Relaxed crystal structures

LaPdP (P-6m2), relaxed in r2SCAN:
{"group": "P-6m2", "cell": {"a": 4.262, "c": 4.039}, "sites": [["La", "1a", 0, 0, 0], ["Pd", "1d", "1/3", "2/3", 0.5], ["P", "1f", "2/3", "1/3", 0.5]]}

CaAuP (P-6m2), relaxed in r2SCAN:
{"group": "P-6m2", "cell": {"a": 4.212, "c": 4.102}, "sites": [["Ca", "1a", 0, 0, 0], ["Au", "1d", "1/3", "2/3", 0.5], ["P", "1f", "2/3", "1/3", 0.5]]}

CaAuP (P63/mmc), relaxed in r2SCAN:
{"group": "P6_3/mmc", "cell": {"a": 4.244, "c": 16.019}, "sites": [["Ca", "2a", 0, 0, 0], ["Ca", "2b", 0, 0, 0.25], ["Au", "4f", "1/3", "2/3", 0.1284], ["P", "4f", "2/3", "1/3", 0.1205]]}

SrAuP (P-6m2), relaxed in r2SCAN:
{"group": "P-6m2", "cell": {"a": 4.309, "c": 4.338}, "sites": [["Sr", "1a", 0, 0, 0], ["Au", "1d", "1/3", "2/3", 0.5], ["P", "1f", "2/3", "1/3", 0.5]]}

BaPdP (P63/mmc), relaxed in r2SCAN:
{"group": "P6_3/mmc", "cell": {"a": 4.216, "c": 9.513}, "sites": [["Ba", "2a", 0, 0, 0], ["Pd", "2d", "1/3", "2/3", 0.75], ["P", "2c", "1/3", "2/3", 0.25]]}

LaCuP (P63/mmc), relaxed in r2SCAN:
{"group": "P6_3/mmc", "cell": {"a": 4.021, "c": 8.578}, "sites": [["La", "2a", 0, 0, 0], ["Cu", "2d", "1/3", "2/3", 0.75], ["P", "2c", "1/3", "2/3", 0.25]]}
